Relaxed structures from a DFT study of a regular O atom near the interface of amorphous SiO2 on amorphous InGaZnO4 (model 2)

They can include metastable forms and reference structures, such as a clean host or a free molecule. Learned potentials proposed many of the starting structures, and made any amorphous part.

A reaction's end (Ga20HIn20O150Si35Zn20, charge +1), relaxed in r2SCAN:
246
Lattice="11 0 0 0 11 0 0 0 26.7144" pbc="T T T"
In 8.398 5.776 0.068
In 10.992 9.043 0.056
Zn 9.029 1.171 0.229
O 6.989 1.452 0.168
O 3.535 9.06 0.152
O 7.255 3.949 0.537
Zn 10.74 3.523 0.599
O 6.715 6.9 0.732
Zn 5.883 0.153 0.938
O 6.796 9.475 0.9
O 9.742 10.558 0.994
Ga 2.547 10.522 1.095
Zn 2.667 7.572 1.228
O 9.74 7.827 1.299
Zn 2.368 2.553 1.699
O 3.957 6.246 1.682
O 4.229 0.065 1.786
O 9.566 2.422 1.805
O 1.444 9.182 1.81
O 1.036 4.087 2.004
O 9.089 5.336 2.085
O 1.621 0.856 2.151
Zn 10.717 6.561 2.325
In 8.492 9.245 2.255
Zn 10.568 0.729 2.441
In 7.906 3.446 2.579
In 5.724 6.669 2.571
O 3.507 3.315 2.994
O 1.482 6.837 2.951
In 2.83 5.245 3.163
O 6.619 2.025 3.389
O 7.467 7.657 3.44
Ga 4.563 10.268 3.449
O 8.944 10.828 3.549
O 6.762 5.082 3.629
Ga 1.62 8.597 3.628
O 3.53 8.76 3.698
In 0.062 3.603 3.765
Ga 8.499 6.008 3.807
O 6.362 10.204 3.754
Zn 4.822 2.39 3.993
Zn 1.92 0.818 4.217
O 0.183 1.647 4.282
Ga 7.375 0.67 4.422
O 9.162 4.074 4.405
O 4.43 6.25 4.406
O 10.059 6.754 4.435
O 3.847 0.632 4.478
O 0.912 10.017 4.617
O 1.551 4.636 5.083
Zn 6.879 8.702 5.095
Zn 10.092 0.11 5.155
Ga 5.74 5.16 5.302
Ga 3.713 7.72 5.431
O 4.61 3.63 5.616
O 1.787 7.788 5.55
O 8.622 1.344 5.674
O 5.011 9.028 5.951
Ga 2.785 3.628 6.125
In 0.266 6.324 6.097
O 6.637 6.775 6.09
O 8.288 9.571 6.116
O 6.16 0.952 6.237
O 2.42 1.809 6.356
In 9.063 3.248 6.408
O 7.072 4.266 6.388
In 4.276 0.071 6.491
Ga 1.077 9.478 6.46
O 10.984 10.976 6.938
O 3.972 6.69 7.015
Zn 6.081 2.716 7.114
O 9.576 5.315 7.124
Ga 7.789 5.87 7.212
Zn 7.839 0.405 7.302
O 2.668 9.907 7.272
Ga 0.902 1.476 7.421
O 10.904 3.014 7.445
Zn 5.544 7.777 7.477
O 10.849 8.325 7.454
Ga 9.029 8.846 7.592
O 2.866 4.125 7.895
O 8.052 2.333 8.142
O 1.071 6.093 8.175
Ga 2.963 5.974 8.339
O 8.182 7.374 8.358
O 4.385 0.652 8.58
Zn 0.019 4.501 8.687
Zn 3.335 2.449 8.77
H 7.168 4.255 8.792
O 8.33 10.12 8.798
O 5.535 3.041 8.947
O 7.112 5.209 8.981
O 5.392 8.779 9.035
O 1.671 1.436 9.118
Ga 0.645 7.822 9.216
In 3.507 9.736 9.179
O 2.548 7.786 9.545
Ga 8.603 2.622 9.85
O 4.129 5.816 9.809
Ga 8.725 6.151 9.792
Ga 5.224 4.399 10.148
O 0.458 9.563 10.06
Zn 9.774 10.519 10.057
O 9.947 1.447 10.205
O 9.431 4.361 10.15
O 10.325 7.042 10.222
In 6.973 8.913 10.331
In 5.313 1.324 10.366
Ga 0.657 1.973 10.522
O 3.878 2.995 10.745
O 0.982 3.807 10.806
O 7.331 2.121 11.122
Ga 3.666 7.118 11.133
O 7.856 7.068 11.141
O 3.47 10.658 11.058
O 6.057 10.62 11.309
O 8.666 9.698 11.547
Ga 2.628 3.949 11.672
In 1.549 10.122 11.74
O 5.897 4.724 11.812
O 5.297 7.889 11.849
Zn 10.509 4.665 11.93
O 0.961 1.129 12.104
O 2.949 5.705 12.242
In 9.648 7.93 12.238
O 2.701 8.293 12.279
In 7.559 0.348 12.511
Zn 6.96 3.381 12.703
O 10.778 6.299 12.837
In 6.679 6.417 12.768
In 4.375 9.672 12.764
Zn 1.461 7.049 13.191
O 0.299 9.065 13.291
O 2.595 3.393 13.409
O 6.166 1.859 13.505
O 8.115 4.745 13.513
O 10.35 3.46 13.612
O 9.001 0.726 13.825
O 8.155 7.583 13.811
O 2.442 10.492 13.8
In 0.943 2.088 13.92
O 5.65 10.493 14.161
In 3.476 5.06 14.263
O 5.275 6.224 14.395
Si 1.137 9.85 14.481
Si 9.186 4.102 14.584
Si 5.614 1.001 14.775
O 0.173 0.074 14.99
O 2.18 6.496 15.072
Si 9.526 10.99 15.134
O 4.145 1.506 15.245
Si 8.166 8.109 15.344
O 8.963 9.502 15.312
O 8.292 3.033 15.418
O 4.025 8.243 15.596
O 1.651 2.495 15.743
Si 5.298 7.24 15.697
O 1.428 8.901 15.745
O 9.867 5.014 15.757
O 6.6 8.153 15.782
O 6.603 1.157 16.06
O 3.902 3.974 16.145
Si 2.525 7.762 16.05
Si 3.174 2.409 16.154
O 9.195 0.799 16.481
Si 7.992 1.871 16.498
O 8.873 7.236 16.482
O 5.095 6.223 16.94
Si 9.407 5.844 17.081
Si 4.662 4.746 17.426
O 2.56 7.519 17.628
O 3.18 1.951 17.686
O 5.932 3.895 17.857
O 8.241 5.081 17.902
O 7.995 2.438 18.004
O 10.564 6.186 18.156
O 0.757 0.784 18.41
Si 7.412 3.845 18.523
O 3.637 4.834 18.641
Si 2.024 1.773 18.799
Si 2.584 7.923 19.199
O 1.401 3.19 19.259
O 9.868 9.781 19.258
O 3 9.46 19.458
Si 10.861 0.054 19.567
Si 10.859 6.556 19.717
O 1.136 7.538 19.777
O 2.894 1.085 19.983
O 3.658 7.043 20.005
O 7.381 3.874 20.13
Si 3.801 5.452 20.143
O 9.935 1.141 20.357
O 9.69 7.432 20.438
O 0.127 5.153 20.502
Si 2.563 10.604 20.533
Si 9.292 8.996 20.607
O 0.966 10.504 20.63
Si 1.261 3.997 20.657
O 5.264 5.232 20.713
O 2.658 4.743 21.026
O 7.7 9.057 20.967
Si 6.5 4.452 21.367
Si 9.399 0.597 21.798
O 0.99 2.874 21.788
O 9.825 9.984 21.839
O 7.777 0.548 21.9
O 3.193 10.48 21.987
O 7.348 5.486 22.241
Si 7.244 10.022 22.223
O 5.882 3.253 22.253
O 5.653 9.887 22.319
O 10.045 1.522 22.95
Si 4.404 10.619 23.023
Si 0.467 2.272 23.184
O 4.873 1.116 23.389
O 9.622 4.987 23.399
O 8.825 7.408 23.366
Si 8.264 5.884 23.509
Si 5.315 2.641 23.615
O 7.841 9.736 23.714
O 1.393 1.225 24.03
O 3.963 3.383 24.187
O 0.481 3.487 24.237
O 0.939 6.019 24.283
Si 8.876 8.672 24.378
O 3.896 9.93 24.385
Si 10.781 4.902 24.494
O 6.466 2.822 24.758
O 3.212 7.362 24.813
O 10.311 9.186 24.837
O 7.55 5.635 24.909
Si 2.053 6.385 25.397
O 5.585 8.322 25.448
Si 4.005 8.668 25.373
Si 1.213 1.275 25.654
Si 3.471 3.538 25.716
O 8.171 8.179 25.789
O 2.752 4.97 25.922
O 10.236 4.918 26.047
O 10.795 1.839 26.203
O 2.39 2.37 26.258
O 1.536 10.814 26.263
Si 6.373 2.911 26.376
Si 6.745 8.247 26.537
O 1.298 7.155 26.605
O 4.767 3.191 26.677

A reaction's end (Ga20HIn20O150Si35Zn20, charge +1), relaxed in HSE06:
246
Lattice="11 0 0 0 11 0 0 0 26.7144" pbc="T T T"
O 6.926 1.411 0.111
In 8.311 5.685 0.065
In 10.964 9.026 0.075
O 3.51 9.062 0.131
Zn 8.981 1.146 0.206
O 7.189 3.894 0.545
Zn 10.671 3.517 0.632
O 6.688 6.859 0.737
Zn 5.841 0.082 0.852
O 6.787 9.428 0.904
O 9.719 10.547 0.979
Ga 2.521 10.532 1.091
Zn 2.666 7.573 1.231
O 9.752 7.849 1.361
Zn 2.293 2.576 1.708
O 3.953 6.253 1.711
O 4.218 0.045 1.763
O 9.469 2.394 1.766
O 1.451 9.181 1.821
O 0.938 4.085 2.059
O 9.011 5.308 2.098
O 1.623 0.853 2.158
In 8.479 9.236 2.267
Zn 10.548 0.751 2.405
Zn 10.697 6.55 2.368
In 7.865 3.419 2.609
In 5.724 6.625 2.593
O 3.479 3.338 2.946
O 1.491 6.843 2.972
In 2.828 5.252 3.187
O 6.598 2.019 3.45
O 7.451 7.614 3.447
Ga 4.571 10.291 3.423
O 8.926 10.812 3.538
Ga 1.66 8.609 3.637
O 6.726 5.055 3.713
O 3.545 8.8 3.74
In 0.011 3.623 3.845
Ga 8.466 5.969 3.836
O 6.357 10.173 3.762
Zn 4.791 2.443 4.014
O 0.151 1.644 4.205
Zn 1.931 0.863 4.257
Ga 7.369 0.643 4.429
O 4.429 6.29 4.398
O 10.064 6.667 4.421
O 3.893 0.633 4.505
O 9.085 4.022 4.451
O 0.956 10.018 4.659
Zn 10.167 0.086 5.105
O 1.481 4.642 5.126
Zn 6.883 8.655 5.089
Ga 5.658 5.172 5.366
O 4.472 3.733 5.508
Ga 3.733 7.695 5.457
O 8.685 1.31 5.646
O 1.834 7.78 5.556
O 5.065 8.929 5.995
O 8.424 9.435 5.995
Ga 2.746 3.607 6.146
In 0.298 6.33 6.074
O 2.289 1.812 6.218
O 6.667 6.665 6.17
O 6.284 0.722 6.297
In 8.975 3.18 6.462
Ga 1.168 9.487 6.491
In 4.351 10.963 6.457
O 6.944 4.172 6.566
O 4.021 6.589 7.029
O 0.031 10.953 6.989
Zn 8.035 0.202 7.133
O 9.575 5.25 7.058
H 6.358 3.846 7.308
O 2.763 9.859 7.325
Ga 0.939 1.484 7.448
Ga 7.8 5.799 7.356
O 10.969 8.284 7.426
O 10.785 2.909 7.55
Zn 5.555 7.713 7.541
Ga 9.162 8.73 7.469
O 2.679 4.024 7.933
Zn 6.156 1.721 8.103
O 8.069 2.195 8.244
O 1.15 6.124 8.196
Ga 3.035 5.828 8.348
O 8.303 7.376 8.326
O 4.515 0.657 8.498
O 5.373 3.381 8.625
Zn 0.103 4.513 8.563
O 8.543 10.075 8.645
Zn 3.544 2.453 8.9
O 1.748 1.436 9.123
O 7.313 5.243 9.12
O 5.518 8.758 9.098
Ga 0.801 7.807 9.22
In 3.667 9.783 9.242
O 2.699 7.795 9.602
Zn 10.123 10.53 9.659
Ga 8.752 2.835 9.803
O 4.148 5.689 9.848
Ga 8.797 6.25 9.828
Ga 5.709 4.637 9.897
O 0.783 9.63 9.902
O 9.672 4.474 10.078
O 10.405 7.172 10.241
In 7.21 9.139 10.187
O 9.984 1.438 10.282
Ga 0.758 1.943 10.55
O 3.922 2.654 10.872
O 1.12 3.722 10.936
Ga 3.658 7.04 11.136
O 7.88 7.249 11.127
O 6.578 10.952 11.06
O 7.754 2.499 11.299
O 9.052 9.741 11.276
O 3.625 10.463 11.269
In 4.976 1.062 11.661
Ga 2.826 3.853 11.674
O 5.953 4.816 11.716
In 1.572 10.051 11.765
In 8.387 0.615 11.891
Zn 10.614 4.631 11.901
O 5.146 7.827 12.041
O 0.991 1.059 12.145
In 9.671 7.952 12.226
O 2.978 5.623 12.273
O 2.527 8.156 12.319
Zn 6.97 3.505 12.737
In 6.688 6.485 12.709
O 10.7 6.257 12.854
Zn 1.418 6.842 13.203
O 0.181 9.12 13.249
In 4.117 9.258 13.218
O 5.688 2.203 13.398
O 2.678 3.326 13.44
O 10.328 3.438 13.605
O 8.111 4.838 13.591
O 8.746 0.576 13.85
O 8.126 7.663 13.774
O 5.309 10.785 13.8
In 0.962 2.126 13.916
O 2.349 10.391 13.885
In 3.532 5.002 14.265
O 5.308 6.164 14.411
Si 0.98 9.809 14.492
Si 5.414 1.164 14.636
Si 9.196 4.133 14.582
O 0.056 0.058 14.994
O 2.187 6.403 15.095
Si 9.405 10.933 15.133
O 3.997 1.518 15.332
Si 8.099 8.091 15.33
O 8.293 3.052 15.395
O 3.954 8.229 15.396
O 8.998 9.41 15.44
Si 5.263 7.234 15.645
O 6.5 8.238 15.68
O 1.293 8.784 15.694
O 6.507 1.228 15.822
O 1.552 2.56 15.771
O 9.906 5.002 15.772
Si 2.464 7.726 15.998
Si 3.064 2.47 16.214
O 3.831 4.014 16.193
Si 7.878 1.87 16.404
O 9.038 0.762 16.454
O 8.616 7.082 16.454
O 4.985 6.312 16.932
Si 9.364 5.802 17.079
Si 4.595 4.822 17.441
O 2.635 7.619 17.575
O 3.095 2.024 17.741
O 5.901 4.028 17.825
O 7.774 2.362 17.934
O 8.325 4.944 17.958
O 10.501 6.291 18.114
O 0.699 0.851 18.446
Si 7.348 3.799 18.511
O 3.597 4.902 18.671
Si 1.956 1.831 18.86
Si 2.588 7.988 19.159
O 1.351 3.251 19.312
O 9.814 9.845 19.259
O 2.982 9.525 19.426
Si 10.815 0.098 19.591
Si 10.834 6.63 19.673
O 1.126 7.589 19.674
O 2.831 1.132 20.029
O 3.637 7.111 19.999
O 7.271 3.811 20.113
Si 3.767 5.521 20.172
O 9.902 1.185 20.39
O 9.693 7.502 20.427
O 0.098 5.239 20.471
Si 2.527 10.63 20.534
Si 9.263 9.05 20.607
O 0.932 10.51 20.619
Si 1.215 4.082 20.691
O 5.226 5.282 20.74
O 7.678 9.091 20.973
O 2.612 4.83 21.051
Si 6.441 4.437 21.361
Si 9.367 0.633 21.826
O 0.929 2.977 21.832
O 9.8 10.026 21.842
O 7.75 0.567 21.94
O 3.175 10.457 21.971
O 5.792 3.256 22.241
O 7.345 5.43 22.219
Si 7.231 10.034 22.247
O 5.642 9.899 22.328
O 10.012 1.564 22.967
Si 4.377 10.611 23.014
Si 0.428 2.32 23.211
O 4.811 1.115 23.377
O 9.599 4.988 23.419
O 8.76 7.386 23.358
Si 8.225 5.857 23.504
Si 5.248 2.639 23.608
O 7.835 9.723 23.726
O 1.351 1.254 24.03
O 3.901 3.377 24.18
O 0.443 3.504 24.291
O 0.9 6.027 24.305
Si 8.845 8.633 24.388
O 3.887 9.909 24.37
Si 10.742 4.919 24.53
O 6.405 2.817 24.738
O 3.19 7.355 24.797
O 7.5 5.598 24.892
O 10.283 9.121 24.854
Si 2.032 6.392 25.399
Si 3.985 8.654 25.365
O 5.562 8.3 25.462
Si 1.176 1.289 25.657
Si 3.425 3.54 25.711
O 8.143 8.13 25.792
O 2.734 4.981 25.919
O 10.183 4.932 26.072
O 10.76 1.838 26.21
O 2.339 2.391 26.259
O 1.514 10.831 26.259
Si 6.315 2.876 26.358
Si 6.725 8.202 26.545
O 1.295 7.165 26.607
O 4.719 3.172 26.656

A reaction's end (Ga20HIn20O150Si35Zn20, charge +1), relaxed in HSE06:
246
Lattice="11 0 0 0 11 0 0 0 26.7144" pbc="T T T"
In 8.337 5.679 0.01
In 0.023 9.038 0.046
O 6.947 1.393 0.141
O 3.567 9.076 0.131
Zn 9.01 1.139 0.184
O 7.238 3.885 0.515
Zn 10.709 3.508 0.604
O 6.734 6.868 0.713
Zn 5.865 0.076 0.931
O 6.837 9.433 0.901
O 9.761 10.546 0.946
Ga 2.569 10.528 1.092
Zn 2.717 7.581 1.225
O 9.839 7.86 1.345
O 9.512 2.383 1.748
Zn 2.352 2.599 1.687
O 4.012 6.271 1.717
O 4.233 0.042 1.833
O 1.501 9.182 1.82
O 0.987 4.088 2.015
O 9.067 5.34 2.031
O 1.625 0.877 2.122
In 8.555 9.228 2.228
Zn 10.782 6.502 2.275
Zn 10.571 0.756 2.392
In 7.929 3.454 2.572
In 5.781 6.681 2.577
O 3.494 3.337 2.996
O 1.541 6.823 2.958
In 2.918 5.28 3.216
O 6.628 2.063 3.406
O 7.503 7.671 3.433
Ga 4.571 10.306 3.527
O 8.989 10.839 3.486
O 6.806 5.105 3.635
Ga 1.667 8.582 3.635
O 3.561 8.787 3.745
In 0.152 3.611 3.833
Ga 8.543 6.016 3.768
O 6.375 10.236 3.774
Zn 4.816 2.418 4.027
Zn 1.931 0.762 4.138
Ga 7.443 0.675 4.321
O 0.232 1.649 4.304
O 9.215 4.048 4.349
O 4.49 6.296 4.423
O 10.122 6.7 4.392
O 3.836 0.658 4.554
O 0.945 10.001 4.624
Zn 10.107 0.086 5.145
O 1.593 4.638 5.135
Zn 6.889 8.705 5.099
Ga 5.789 5.188 5.316
Ga 3.764 7.748 5.465
O 8.608 1.332 5.634
O 4.603 3.705 5.589
O 1.835 7.798 5.558
O 5.052 9.056 5.989
O 8.386 9.553 6.002
In 0.299 6.36 6.082
Ga 2.83 3.656 6.197
O 6.662 6.753 6.161
In 9.062 3.257 6.339
O 6.128 0.969 6.36
O 7.125 4.263 6.355
O 2.516 1.844 6.547
Ga 1.157 9.497 6.472
In 4.262 0.151 6.627
O 0.029 10.983 6.931
O 9.6 5.337 7.081
O 3.988 6.713 7.051
Zn 6.227 2.716 7.191
Zn 7.833 0.406 7.26
Ga 7.78 5.804 7.316
O 2.724 9.903 7.35
Ga 0.892 1.506 7.418
O 10.893 3.032 7.368
O 10.915 8.34 7.429
Zn 5.57 7.796 7.507
Ga 9.091 8.821 7.477
O 2.921 4.15 7.972
O 8.069 2.347 8.106
O 1.099 6.121 8.174
H 4.423 3.92 8.262
O 8.243 7.428 8.325
Ga 2.99 6.033 8.401
O 5.257 3.523 8.648
Zn 10.949 4.569 8.566
O 8.463 10.153 8.663
O 4.389 0.657 8.819
Zn 3.24 2.28 8.93
O 7.277 5.248 9.093
O 5.459 8.755 9.105
O 1.471 1.44 9.18
Ga 0.699 7.839 9.212
In 3.591 9.72 9.283
O 2.596 7.764 9.584
Zn 10.032 10.542 9.744
Ga 8.548 2.864 9.768
O 4.186 5.842 9.848
Ga 8.739 6.267 9.819
O 0.701 9.639 9.945
Ga 5.695 4.784 9.956
O 9.559 4.45 10.096
O 10.344 7.154 10.233
In 7.159 9.072 10.194
O 9.765 1.48 10.356
Ga 0.533 1.999 10.619
O 3.812 2.776 10.772
O 1.017 3.759 10.921
In 5.015 1.149 11.092
O 7.359 2.405 11.098
O 7.826 7.215 11.146
Ga 3.636 7.067 11.202
O 6.46 10.738 11.227
O 8.988 9.736 11.312
O 3.582 10.51 11.29
Ga 2.716 3.88 11.681
O 5.885 4.812 11.76
In 1.536 10.105 11.791
In 8.204 0.607 11.909
Zn 10.553 4.676 11.909
O 5.144 7.839 12.052
O 0.865 1.083 12.161
O 2.908 5.649 12.262
In 9.609 7.963 12.256
O 2.54 8.217 12.316
Zn 6.825 3.406 12.732
O 10.667 6.295 12.847
In 6.638 6.463 12.767
In 4.169 9.398 13.136
O 5.676 1.926 13.216
Zn 1.36 6.963 13.217
O 0.177 9.09 13.284
O 2.581 3.367 13.437
O 8.023 4.74 13.534
O 10.301 3.473 13.588
O 8.755 0.71 13.812
O 8.104 7.576 13.812
In 0.902 2.126 13.944
O 2.298 10.447 13.875
O 5.396 10.536 14.21
In 3.415 5.042 14.283
O 5.226 6.156 14.428
Si 0.955 9.842 14.512
Si 5.391 1.082 14.598
Si 9.155 4.149 14.558
O 10.998 0.083 14.983
O 2.089 6.456 15.091
Si 9.343 10.978 15.088
O 3.959 1.566 15.209
Si 8.062 8.099 15.341
O 8.907 9.454 15.302
O 8.343 3.076 15.442
O 3.907 8.225 15.444
O 9.841 5.102 15.698
Si 5.2 7.233 15.664
O 6.477 8.179 15.716
O 1.278 8.856 15.741
O 6.439 1.394 15.801
O 1.525 2.566 15.785
Si 2.419 7.756 16.019
Si 3.056 2.458 16.171
O 3.791 4.019 16.186
O 8.943 0.735 16.439
Si 7.839 1.902 16.41
O 8.676 7.204 16.515
O 4.938 6.305 16.953
Si 9.359 5.853 17.058
Si 4.576 4.805 17.434
O 2.559 7.58 17.594
O 3.115 1.97 17.688
O 5.899 4.024 17.788
O 7.788 2.384 17.947
O 8.301 4.988 17.911
O 10.522 6.258 18.105
O 0.718 0.816 18.429
Si 7.346 3.831 18.483
O 3.609 4.847 18.692
Si 1.986 1.796 18.82
Si 2.567 7.954 19.172
O 1.381 3.215 19.282
O 9.846 9.812 19.255
O 2.974 9.489 19.431
Si 10.836 0.076 19.582
Si 10.831 6.589 19.67
O 1.118 7.553 19.727
O 2.867 1.103 19.991
O 3.634 7.079 19.99
O 7.276 3.858 20.085
Si 3.764 5.492 20.18
O 9.912 1.159 20.375
O 9.679 7.463 20.412
O 0.088 5.185 20.451
Si 2.545 10.616 20.523
Si 9.277 9.019 20.594
O 0.95 10.518 20.63
Si 1.22 4.04 20.663
O 5.211 5.273 20.785
O 7.692 9.074 20.963
O 2.6 4.806 21.051
Si 6.465 4.455 21.354
Si 9.388 0.607 21.813
O 0.943 2.926 21.799
O 9.813 9.996 21.832
O 7.771 0.551 21.931
O 3.2 10.458 21.96
O 5.871 3.256 22.25
O 7.383 5.458 22.187
Si 7.253 10.019 22.236
O 5.664 9.88 22.326
O 10.04 1.528 22.962
Si 4.403 10.608 23
Si 0.454 2.291 23.19
O 8.816 7.394 23.344
O 4.847 1.112 23.354
O 9.64 4.995 23.394
Si 8.267 5.868 23.47
Si 5.301 2.627 23.599
O 7.86 9.716 23.719
O 1.388 1.241 24.02
O 3.958 3.374 24.174
O 0.476 3.492 24.255
O 0.951 6.017 24.298
Si 8.89 8.642 24.37
O 3.909 9.915 24.361
Si 10.784 4.91 24.501
O 6.447 2.78 24.746
O 7.525 5.604 24.849
O 3.238 7.357 24.805
O 10.327 9.137 24.832
Si 2.08 6.385 25.393
O 5.609 8.322 25.449
Si 4.029 8.665 25.358
Si 1.216 1.281 25.645
Si 3.471 3.533 25.699
O 8.194 8.134 25.78
O 2.784 4.975 25.913
O 10.219 4.921 26.042
O 10.798 1.83 26.191
O 2.38 2.387 26.247
O 1.561 10.827 26.256
Si 6.349 2.851 26.362
Si 6.773 8.218 26.529
O 1.343 7.157 26.606
O 4.755 3.164 26.661
